Relaxed structures: MnCo4In3

In MnCo4In3, a fraction x of the In atoms was replaced by Al. Every composition used one cell of 16 atoms with 6 of these sites, and the atoms and the lattice relaxed.

MnCo4In3 (C2/m), spin-polarized, relaxed in r2SCAN:
{"group": "C2/m", "cell": {"a": 7.473, "b": 4.316, "c": 7.511, "beta": 109.31}, "sites": [["Co", "4i", 0.1232, 0, 0.3696], ["Co", "4i", 0.125, 0.5, 0.8752], ["In", "2d", 0, 0.5, 0.5], ["In", "4i", 0.2458, 0.5, 0.2372], ["Mn", "2a", 0, 0, 0]]}

MnCo4In3 (C2/m), spin-polarized, relaxed in PBEsol:
{"group": "C2/m", "cell": {"a": 7.373, "b": 4.255, "c": 7.42, "beta": 109.38}, "sites": [["Co", "4i", 0.1219, 0, 0.3656], ["Co", "4i", 0.1261, 0.5, 0.878], ["In", "2d", 0, 0.5, 0.5], ["In", "4i", 0.2462, 0.5, 0.2386], ["Mn", "2a", 0, 0, 0]]}

Mn2Co8AlIn5 (P2/m), spin-polarized, relaxed in PBEsol:
{"group": "P2/m", "cell": {"a": 7.319, "b": 4.212, "c": 7.334, "beta": 109.62}, "sites": [["Al", "1f", 0, 0.5, 0.5], ["Co", "2m", 0.1182, 0, 0.3759], ["Co", "2m", 0.3749, 0, 0.1213], ["Co", "2n", 0.1245, 0.5, 0.8711], ["Co", "2n", 0.3671, 0.5, 0.6286], ["In", "1g", 0.5, 0, 0.5], ["In", "2m", 0.2508, 0, 0.7579], ["In", "2n", 0.2448, 0.5, 0.24], ["Mn", "1a", 0, 0, 0], ["Mn", "1e", 0.5, 0.5, 0]]}

Mn2Co8Al3In3 (Pm), spin-polarized, relaxed in PBEsol:
{"group": "Pm", "cell": {"a": 7.141, "b": 4.105, "c": 7.247, "beta": 109.37}, "sites": [["Al", "1a", 0.2538, 0, 0.7651], ["Al", "1a", 0.7453, 0, 0.2373], ["Al", "1b", 0.2451, 0.5, 0.2344], ["Co", "1a", 0.1183, 0, 0.355], ["Co", "1a", 0.3729, 0, 0.1184], ["Co", "1a", 0.6166, 0, 0.8893], ["Co", "1a", 0.8863, 0, 0.6307], ["Co", "1b", 0.1386, 0.5, 0.8837], ["Co", "1b", 0.3734, 0.5, 0.6425], ["Co", "1b", 0.618, 0.5, 0.3524], ["Co", "1b", 0.8753, 0.5, 0.1279], ["In", "1a", 0.4962, 0, 0.4978], ["In", "1b", 0.0027, 0.5, 0.4979], ["In", "1b", 0.7553, 0.5, 0.7623], ["Mn", "1a", 0.0036, 0, 0.0019], ["Mn", "1b", 0.4986, 0.5, 0.0035]]}

Mn2Co8Al5In (P2/m), spin-polarized, relaxed in PBEsol:
{"group": "P2/m", "cell": {"a": 7.002, "b": 4.022, "c": 7.031, "beta": 109.61}, "sites": [["Al", "1f", 0, 0.5, 0.5], ["Al", "2m", 0.2491, 0, 0.7564], ["Al", "2n", 0.2429, 0.5, 0.2394], ["Co", "2m", 0.1153, 0, 0.3708], ["Co", "2m", 0.3726, 0, 0.1161], ["Co", "2n", 0.1254, 0.5, 0.8747], ["Co", "2n", 0.3676, 0.5, 0.6342], ["In", "1g", 0.5, 0, 0.5], ["Mn", "1a", 0, 0, 0], ["Mn", "1e", 0.5, 0.5, 0]]}

MnCo4Al3 (R-3m), spin-polarized, relaxed in r2SCAN:
{"group": "R-3m", "cell": {"a": 4.006, "c": 19.708}, "sites": [["Al", "3b", 0, 0, 0.5], ["Al", "6c", 0, 0, 0.2512], ["Co", "6c", 0, 0, 0.1257], ["Co", "6c", 0, 0, 0.376], ["Mn", "3a", 0, 0, 0]]}

MnCo4Al3 (R-3m), spin-polarized, relaxed in PBEsol:
{"group": "R-3m", "cell": {"a": 3.982, "c": 19.573}, "sites": [["Al", "3b", 0, 0, 0.5], ["Al", "6c", 0, 0, 0.2513], ["Co", "6c", 0, 0, 0.1247], ["Co", "6c", 0, 0, 0.3749], ["Mn", "3a", 0, 0, 0]]}
